Relaxed point defects in AgCd2AlTe4 (I-42m)

Each is one defect in a periodic cell, named by the atoms that it adds and removes. Nearby atoms may have rearranged, and its site needn't be the most stable one. Unless it was free, the lattice is the bulk crystal's, which may come from another functional.

Sn in place of one Te atom (Ag6Al6Cd12SnTe23, charge +2), relaxed in r2SCAN+rVV10:
48
Lattice="3.2152 -9.6457 -6.2629 3.2152 9.6457 -6.2629 9.6457 -3.2152 6.2629" pbc="T T T"
Cd 6.389 -3.173 -9.317
Te 11.363 -1.686 -7.826
Te 4.891 4.645 -7.764
Te 7.991 -4.839 -7.736
Te 5.02 -1.31 -7.722
Sn 7.65 2.361 -7.23
Al 6.418 -6.398 -6.351
Al 6.387 6.288 -6.351
Ag 15.985 -3.28 -6.246
Ag 9.596 -3.16 -6.236
Ag 3.146 3.237 -6.103
Al 6.345 0.257 -6.03
Te 4.986 -4.703 -4.978
Te 11.223 1.362 -4.921
Te 7.848 4.578 -4.914
Te 4.881 7.846 -4.87
Te 8.001 -7.814 -4.809
Te 11.366 -4.804 -4.84
Te 14.38 -1.527 -4.801
Te 7.951 -1.437 -4.823
Te 4.611 1.487 -4.538
Cd 6.913 -10.017 -3.649
Cd 3.316 -6.252 -3.487
Cd 12.826 3.009 -3.273
Cd 9.788 -6.382 -3.156
Cd 6.437 -3.117 -3.172
Cd 9.754 6.194 -3.175
Cd 12.843 -3.178 -3.086
Cd 9.6 -0.064 -3.055
Cd 6.308 3.059 -2.996
Cd 3.015 -0.156 -2.939
Te 8.232 -4.618 -1.613
Te 11.229 -8.075 -1.476
Te 11.278 4.573 -1.493
Te 4.739 -1.756 -1.408
Te 11.219 -1.636 -1.407
Te 8.104 1.63 -1.407
Te 1.581 1.666 -1.38
Al 9.685 -9.696 -0.143
Ag 12.906 -6.246 -0.131
Ag 6.825 -6.237 0.01
Al 9.679 -3.182 0.031
Al 9.636 3.193 0.033
Ag 6.368 -0.002 0.058
Te 11.138 -4.83 1.474
Te 8.048 -1.73 1.476
Te 11.145 1.708 1.567
Cd 9.609 -0.054 3.133

Sn in place of one Te atom (Ag6Al6Cd12SnTe23, charge +4), relaxed in r2SCAN+rVV10:
48
Lattice="3.2152 -9.6457 -6.2629 3.2152 9.6457 -6.2629 9.6457 -3.2152 6.2629" pbc="T T T"
Cd 6.45 -3.342 -9.414
Te 8.013 -4.964 -7.794
Te 4.84 -1.69 -7.753
Te 11.226 -1.654 -7.687
Te 4.836 4.777 -7.727
Al 6.448 -6.45 -6.382
Al 12.764 -0.086 -6.266
Al 6.387 6.339 -6.318
Ag 9.564 -3.356 -6.237
Al 5.964 -0.413 -5.858
Te 8.045 -1.478 -4.857
Te 7.929 4.798 -4.86
Te 4.796 7.869 -4.888
Te 11.375 -4.847 -4.803
Te 14.285 -1.659 -4.804
Te 11.231 1.467 -4.81
Te 4.78 1.553 -4.786
Te 5.112 -4.866 -4.67
Te 7.963 -7.805 -4.627
Cd 2.715 -5.956 -3.707
Cd 6.884 -10.2 -3.638
Cd 3.109 0.033 -3.074
Cd 6.479 3.101 -3.148
Cd 12.766 3.126 -3.101
Cd 9.571 6.28 -3.081
Cd 10.017 -6.429 -3.027
Cd 12.782 -3.226 -2.989
Cd 6.519 -2.874 -2.984
Cd 9.553 0.075 -3.011
Sn 6.067 -6.779 -2.494
Te 8.258 -4.65 -1.626
Te 11.151 4.671 -1.456
Te 11.065 -1.703 -1.434
Te 4.665 -1.607 -1.378
Te 1.602 1.646 -1.373
Te 11.229 -8.226 -1.325
Te 8.004 1.653 -1.33
Ag 12.721 -0.035 -0.026
Al 9.642 3.177 0.047
Ag 12.76 6.382 -0.022
Ag 12.783 -6.431 0.092
Ag 6.427 -0.084 0.105
Ag 6.756 -6.145 0.163
Al 9.646 -3.181 0.183
Te 11.144 1.621 1.503
Te 11.131 -4.804 1.575
Te 8.03 -1.737 1.611
Cd 9.648 -0.043 3.16

Sn in place of one Te atom (Ag6Al6Cd12SnTe23, charge +3, atomic moments summing to 0.5 μB), relaxed in r2SCAN+rVV10:
48
Lattice="3.2152 -9.6457 -6.2629 3.2152 9.6457 -6.2629 9.6457 -3.2152 6.2629" pbc="T T T"
Cd 6.414 -3.203 -9.35
Te 11.365 -1.698 -7.824
Te 7.984 -4.835 -7.72
Te 4.996 -1.368 -7.747
Te 4.91 4.661 -7.748
Sn 7.478 2.55 -7.093
Ag 3.28 -3.106 -6.356
Al 6.397 6.347 -6.361
Al 6.433 -6.417 -6.347
Ag 9.626 -3.187 -6.244
Al 6.266 0.107 -6.011
Te 5.016 -4.739 -4.919
Te 14.369 -1.594 -4.854
Te 11.227 1.343 -4.907
Te 7.841 4.652 -4.878
Te 4.879 7.87 -4.875
Te 7.998 -7.813 -4.783
Te 11.362 -4.825 -4.834
Te 7.999 -1.431 -4.84
Te 4.66 1.522 -4.571
Cd 6.943 -10.047 -3.663
Cd 3.148 -6.192 -3.602
Cd 12.811 3.026 -3.309
Cd 6.466 -3.094 -3.161
Cd 9.793 -6.393 -3.139
Cd 12.824 -3.191 -3.098
Cd 3.014 -0.159 -2.987
Cd 9.606 -0.043 -3.02
Cd 6.335 3.084 -2.958
Te 8.198 -4.656 -1.601
Te 11.235 -8.092 -1.471
Te 11.316 4.552 -1.473
Te 4.751 -1.718 -1.436
Te 11.216 -1.658 -1.415
Te 8.102 1.631 -1.387
Te 1.615 1.681 -1.436
Al 9.676 -9.703 -0.151
Al 9.667 -3.2 0.015
Al 9.646 3.188 0.039
Ag 12.835 6.383 -0.04
Ag 6.812 -6.22 0.102
Ag 6.345 0.016 0.075
Ag 12.781 0.017 0.129
Te 11.151 -4.841 1.441
Te 8.051 -1.722 1.444
Te 11.152 1.695 1.558
Cd 9.597 -0.051 3.11
Cd 6.635 -3.394 3.158

Sn in place of one Te atom (Ag12Al12Cd24SnTe47, charge -2), relaxed in r2SCAN+rVV10:
96
Lattice="-9.6457 -9.6457 -6.2629 9.6457 -9.6457 -6.2629 6.4305 -6.4305 12.5257" pbc="T T T"
Ag 0.02 -19.268 -12.49
Te -1.684 -17.57 -11.075
Cd 0.145 -16.272 -9.279
Te -1.524 -14.396 -7.783
Te 4.932 -14.367 -7.725
Sn 1.676 -17.618 -7.557
Ag 3.217 -22.447 -6.273
Al 0.075 -19.209 -6.348
Ag -3.156 -16.072 -6.271
Al -0.027 -12.883 -6.277
Al 6.463 -12.833 -6.279
Ag 3.209 -9.68 -6.254
Ag 3.278 -16.008 -6.214
Te 4.938 -17.763 -4.767
Te -4.881 -14.407 -4.817
Te 1.529 -14.357 -4.759
Te 7.984 -14.378 -4.795
Te -7.928 -11.331 -4.813
Te -1.545 -11.323 -4.802
Te 4.918 -11.318 -4.782
Te -4.906 -8.008 -4.841
Te 1.53 -7.99 -4.794
Cd 3.183 -19.319 -3.203
Cd -0.021 -16.11 -3.187
Cd -3.289 -6.472 -3.157
Cd 6.458 -16.075 -3.134
Cd -3.214 -12.865 -3.122
Cd 3.209 -12.831 -3.126
Cd 9.648 -12.788 -3.137
Cd -0.026 -9.653 -3.125
Cd 6.502 -9.64 -3.138
Cd 3.234 -6.455 -3.148
Cd -6.621 -9.505 -3.014
Te 4.722 -20.964 -1.485
Te 1.676 -17.624 -1.497
Te 8.134 -17.602 -1.465
Te -1.667 -14.565 -1.478
Te 4.739 -14.549 -1.483
Te -4.746 -11.176 -1.519
Te 1.674 -11.158 -1.45
Te -1.7 -8.105 -1.475
Te 4.774 -8.113 -1.474
Te 1.675 -4.784 -1.507
Te 8.089 -11.201 -1.436
Ag 6.422 -19.287 -0.03
Al 3.204 -16.091 -0.023
Al 9.671 -16.071 0.002
Ag -0.007 -12.866 -0.01
Ag 6.418 -12.873 -0.009
Al -3.236 -9.676 -0.02
Al 3.224 -9.626 0.004
Ag -0.016 -6.429 -0.014
Al 3.191 -3.236 -0.012
Te 8.068 -20.976 1.428
Te 4.737 -17.622 1.457
Te 11.175 -17.623 1.492
Te 1.671 -14.553 1.46
Te 8.095 -14.559 1.462
Te -4.76 -14.524 1.457
Te -1.676 -11.193 1.465
Te 4.743 -11.188 1.475
Te 11.126 -11.224 1.479
Te 8.066 -8.155 1.488
Te 1.677 -8.091 1.469
Cd 9.617 -19.367 3.11
Cd 3.211 -19.301 3.148
Cd -0.023 -16.071 3.137
Cd 6.442 -16.116 3.126
Cd 12.866 -16.074 3.127
Cd -3.228 -12.853 3.136
Cd 3.206 -12.872 3.128
Cd 9.635 -12.883 3.136
Cd -0.009 -9.645 3.118
Cd 3.213 -6.398 3.13
Cd 6.406 -9.632 3.154
Te 1.509 -17.759 4.78
Te 7.973 -17.784 4.79
Te -1.536 -14.377 4.791
Te 4.906 -14.411 4.77
Te 11.296 -14.43 4.793
Te 1.539 -11.319 4.772
Te 7.946 -11.339 4.8
Te 4.856 -7.958 4.817
Te 1.534 -4.866 4.791
Ag 3.215 -16.089 6.239
Al 12.844 -12.884 6.243
Ag 9.641 -9.647 6.243
Al 6.42 -12.874 6.268
Al 0.011 -12.843 6.278
Ag 3.196 -9.66 6.275
Al 6.421 -6.424 6.259
Te 4.876 -11.346 7.741
Te 11.316 -11.323 7.717
Te 7.961 -7.972 7.721
Cd 6.421 -9.653 9.387
Te 4.793 -8.074 11.053

Sn in place of one Te atom (Ag12Al12Cd24SnTe47, atomic moments summing to 1.1 μB), relaxed in r2SCAN+rVV10:
96
Lattice="-9.6457 -9.6457 -6.2629 9.6457 -9.6457 -6.2629 6.4305 -6.4305 12.5257" pbc="T T T"
Ag 0.009 -19.283 -12.5
Te -1.655 -17.611 -11.021
Cd 0.131 -16.077 -9.433
Te -1.514 -14.458 -7.756
Te 4.94 -14.371 -7.759
Sn 1.559 -17.721 -7.612
Ag 3.283 -16.033 -6.283
Al -0.014 -12.889 -6.288
Al 6.462 -12.845 -6.255
Ag 3.213 -9.67 -6.253
Te -4.84 -7.943 -4.864
Te 4.864 -17.789 -4.816
Te 1.519 -14.452 -4.818
Te 7.979 -14.394 -4.781
Te -7.953 -11.288 -4.756
Te -1.535 -11.348 -4.8
Te 4.898 -11.338 -4.783
Te 1.538 -7.986 -4.785
Cd 6.411 -16.085 -3.161
Cd 3.204 -12.891 -3.156
Cd -6.432 -9.483 -3.152
Cd -3.193 -6.438 -3.153
Cd 3.177 -19.334 -3.13
Cd -0.045 -16.111 -3.123
Cd -3.24 -12.862 -3.137
Cd 9.642 -12.826 -3.116
Cd -0.003 -9.664 -3.135
Cd 6.446 -9.66 -3.112
Cd 3.206 -6.434 -3.123
Te 4.747 -20.981 -1.467
Te 1.667 -17.626 -1.472
Te 8.104 -17.609 -1.493
Te 4.736 -14.563 -1.485
Te -1.693 -14.53 -1.466
Te -4.805 -11.159 -1.509
Te 1.678 -11.204 -1.483
Te -1.683 -8.122 -1.476
Te 4.744 -8.118 -1.474
Te 1.675 -4.746 -1.458
Te 8.108 -11.182 -1.44
Ag 6.416 -19.274 -0.032
Al 3.204 -16.091 -0.002
Al 9.641 -16.074 -0.008
Ag -0.006 -12.862 -0.004
Ag 6.418 -12.883 -0.019
Ag 12.847 -12.849 -0.005
Al -3.229 -9.678 -0.034
Al 3.214 -9.661 -0.007
Ag -0.01 -6.431 -0.007
Ag 6.431 -6.448 0.001
Al 3.203 -3.202 0.022
Al 9.629 -9.633 0.081
Te 8.143 -20.922 1.409
Te 4.746 -17.628 1.471
Te 11.182 -17.607 1.469
Te 8.093 -14.552 1.465
Te 1.666 -14.548 1.463
Te -1.694 -11.193 1.463
Te 4.745 -11.21 1.462
Te 11.151 -11.244 1.515
Te 1.672 -8.113 1.452
Te 8.028 -8.135 1.538
Te 4.75 -4.765 1.458
Cd 3.222 -19.319 3.135
Cd 9.661 -19.293 3.126
Cd -0.005 -16.082 3.133
Cd 6.436 -16.1 3.128
Cd 12.864 -16.075 3.133
Cd -3.222 -12.87 3.132
Cd 3.207 -12.878 3.123
Cd -0.011 -9.645 3.106
Cd 3.202 -6.43 3.125
Cd 9.63 -12.908 3.163
Cd 6.371 -9.682 3.178
Te 1.534 -17.772 4.786
Te 7.973 -17.778 4.794
Te -1.538 -14.398 4.794
Te 4.905 -14.403 4.78
Te 11.332 -14.424 4.821
Te 1.543 -11.307 4.757
Te 7.96 -11.342 4.801
Te 4.86 -7.96 4.813
Te 1.531 -4.891 4.787
Ag 3.24 -16.105 6.228
Al 0.017 -12.844 6.223
Al 6.433 -12.875 6.273
Al 12.868 -12.876 6.283
Ag 3.202 -9.654 6.269
Ag 9.633 -9.653 6.266
Al 6.419 -6.432 6.267
Te 4.903 -11.316 7.729
Te 11.313 -11.331 7.732
Te 7.961 -7.97 7.735
Te 4.882 -4.884 7.726
Cd 6.431 -9.643 9.406
Te 4.771 -8.087 11.062

Sn in place of one Te atom (Ag12Al12Cd24SnTe47, charge -1, atomic moments summing to 0.5 μB), relaxed in r2SCAN+rVV10:
96
Lattice="-9.6457 -9.6457 -6.2629 9.6457 -9.6457 -6.2629 6.4305 -6.4305 12.5257" pbc="T T T"
Ag 0.014 -19.276 -12.454
Te -1.631 -17.547 -11.002
Cd 0.127 -16.058 -9.24
Te -1.601 -14.353 -7.756
Te 4.937 -14.37 -7.769
Sn 1.55 -17.735 -7.673
Ag 3.204 -22.488 -6.264
Ag -3.195 -16.092 -6.269
Ag 3.267 -16.041 -6.304
Al -0.037 -12.871 -6.295
Al 6.453 -12.845 -6.27
Al 0.025 -19.26 -6.231
Ag 3.209 -9.676 -6.248
Te 4.863 -17.805 -4.836
Te 1.499 -14.446 -4.837
Te 7.974 -14.388 -4.789
Te -1.534 -11.325 -4.796
Te 4.907 -11.333 -4.78
Te -4.875 -7.995 -4.847
Te 1.537 -7.979 -4.785
Te -7.907 -11.274 -4.737
Cd 3.177 -19.347 -3.156
Cd -0.04 -16.132 -3.154
Cd 6.401 -16.101 -3.189
Cd -3.189 -12.913 -3.162
Cd 3.187 -12.896 -3.184
Cd -3.236 -6.472 -3.171
Cd 9.65 -12.8 -3.137
Cd -0.008 -9.653 -3.125
Cd 6.488 -9.64 -3.141
Cd 3.217 -6.432 -3.121
Cd -6.411 -9.515 -2.965
Te 4.738 -20.979 -1.471
Te 1.674 -17.632 -1.489
Te 8.104 -17.596 -1.503
Te -1.664 -14.568 -1.466
Te 4.731 -14.562 -1.507
Te -4.702 -11.252 -1.493
Te 1.682 -11.204 -1.488
Te -1.69 -8.117 -1.47
Te 4.757 -8.127 -1.482
Te 1.672 -4.756 -1.466
Te 8.099 -11.189 -1.436
Ag 6.416 -19.268 -0.042
Al 3.201 -16.088 -0.022
Al 9.643 -16.069 -0.017
Ag -0.002 -12.864 -0.009
Ag 6.41 -12.883 -0.035
Al -3.213 -9.702 -0.028
Al 3.218 -9.66 -0.015
Ag -0.013 -6.431 -0.004
Al 3.182 -3.198 0.025
Te 8.083 -20.943 1.417
Te 4.744 -4.77 1.445
Te 4.737 -17.616 1.455
Te 11.169 -17.604 1.474
Te 1.668 -14.554 1.459
Te 8.089 -14.551 1.456
Te 11.137 -11.257 1.511
Te -1.673 -11.2 1.48
Te 4.74 -11.21 1.461
Te 8.03 -8.154 1.517
Te 1.677 -8.117 1.452
Cd 3.165 -19.265 3.114
Cd 9.624 -19.324 3.098
Cd -0.027 -16.067 3.133
Cd 6.437 -16.102 3.12
Cd 12.864 -16.083 3.136
Cd -3.224 -12.872 3.141
Cd 3.203 -12.877 3.127
Cd 0.001 -9.648 3.124
Cd 3.203 -6.425 3.124
Cd 9.632 -12.918 3.169
Cd 6.373 -9.669 3.17
Te 7.969 -17.774 4.787
Te 1.499 -17.746 4.793
Te -1.544 -14.395 4.806
Te 4.908 -14.407 4.773
Te 11.326 -14.435 4.825
Te 1.539 -11.328 4.777
Te 7.95 -11.344 4.798
Te 4.85 -7.969 4.818
Te 1.528 -4.883 4.779
Ag 3.231 -16.097 6.228
Ag 9.63 -9.653 6.249
Al 0.004 -12.853 6.273
Al 6.426 -12.875 6.271
Al 12.873 -12.889 6.284
Ag 3.19 -9.664 6.282
Al 6.418 -6.44 6.263
Te 4.893 -11.332 7.739
Te 11.305 -11.332 7.717
Te 7.959 -7.979 7.731
Te 4.887 -4.894 7.729
Cd 6.423 -9.648 9.408
Te 4.784 -8.078 11.076

Sn in place of one Te atom (Ag12Al12Cd24SnTe47, charge +1, atomic moments summing to 0.5 μB), relaxed in r2SCAN+rVV10:
96
Lattice="-9.6457 -9.6457 -6.2629 9.6457 -9.6457 -6.2629 6.4305 -6.4305 12.5257" pbc="T T T"
Ag 0.002 -19.287 -12.509
Te -1.62 -17.607 -10.994
Cd 0.133 -15.991 -9.425
Te -1.562 -14.443 -7.783
Te 4.941 -14.358 -7.811
Sn 1.515 -17.763 -7.617
Ag 3.322 -15.999 -6.286
Al -0.039 -12.884 -6.343
Al 6.458 -12.839 -6.274
Ag 3.198 -9.669 -6.256
Al -6.447 -12.828 -6.247
Te 4.786 -17.845 -4.893
Te 1.466 -14.53 -4.9
Te -4.836 -7.935 -4.879
Te 7.965 -14.402 -4.806
Te -1.533 -11.366 -4.818
Te 4.892 -11.343 -4.798
Te 1.531 -7.979 -4.794
Te -7.951 -11.255 -4.735
Cd 6.357 -16.099 -3.229
Cd -3.229 -12.908 -3.18
Cd 3.195 -12.947 -3.226
Cd 0 -9.672 -3.157
Cd -3.171 -6.439 -3.174
Cd 3.158 -19.37 -3.099
Cd -0.073 -16.14 -3.103
Cd 9.639 -12.846 -3.133
Cd 6.429 -9.658 -3.124
Cd -6.345 -9.501 -3.14
Cd 3.19 -6.425 -3.125
Te 8.069 -17.606 -1.551
Te 4.765 -20.99 -1.466
Te 1.67 -17.628 -1.481
Te 4.736 -14.567 -1.519
Te -1.689 -14.529 -1.47
Te -4.787 -11.211 -1.523
Te 1.677 -11.25 -1.541
Te 8.151 -11.137 -1.454
Te -1.68 -8.13 -1.496
Te 4.729 -8.127 -1.494
Te 1.665 -4.732 -1.452
Al 9.611 -16.073 -0.051
Ag 6.43 -12.872 -0.067
Al -3.219 -9.701 -0.08
Al 3.202 -9.694 -0.051
Al 3.239 -22.524 0.026
Ag 6.414 -19.256 -0.049
Al 3.205 -16.089 -0.013
Ag 0.002 -12.858 -0.014
Ag 6.406 -6.453 -0.025
Ag -0.014 -6.44 -0.019
Al 9.622 -9.654 0.183
Te 8.146 -20.913 1.378
Te 11.168 -17.586 1.43
Te 1.665 -14.553 1.447
Te 8.084 -14.542 1.435
Te -1.704 -11.191 1.446
Te 4.745 -11.222 1.42
Te 1.671 -8.138 1.41
Te 4.729 -4.772 1.435
Te 4.74 -17.626 1.459
Te 11.16 -11.29 1.532
Te 7.987 -8.134 1.542
Cd 3.174 -19.299 3.095
Cd 9.645 -19.254 3.088
Cd -0.011 -16.087 3.111
Cd 6.421 -16.08 3.106
Cd 12.855 -16.076 3.11
Cd -3.223 -12.884 3.115
Cd 3.212 -12.883 3.099
Cd -0.007 -9.646 3.085
Cd 3.191 -6.457 3.093
Cd 9.619 -12.948 3.188
Cd 6.335 -9.708 3.181
Te 1.551 -11.309 4.737
Te 1.529 -17.758 4.783
Te 7.958 -17.763 4.774
Te -1.54 -14.408 4.779
Te 4.895 -14.403 4.776
Te 11.35 -14.443 4.837
Te 7.956 -11.348 4.791
Te 4.847 -7.965 4.8
Te 1.525 -4.905 4.756
Ag 3.247 -16.109 6.217
Al 0.018 -12.847 6.192
Ag 9.627 -9.66 6.245
Al 6.414 -6.441 6.248
Ag 3.198 -3.233 6.241
Al 6.426 -12.875 6.263
Ag 3.192 -9.657 6.265
Te 4.906 -11.306 7.715
Te 11.301 -11.346 7.712
Te 7.962 -7.975 7.708
Te 4.88 -4.893 7.71
Cd 6.437 -9.64 9.392
Te 4.767 -8.083 11.047
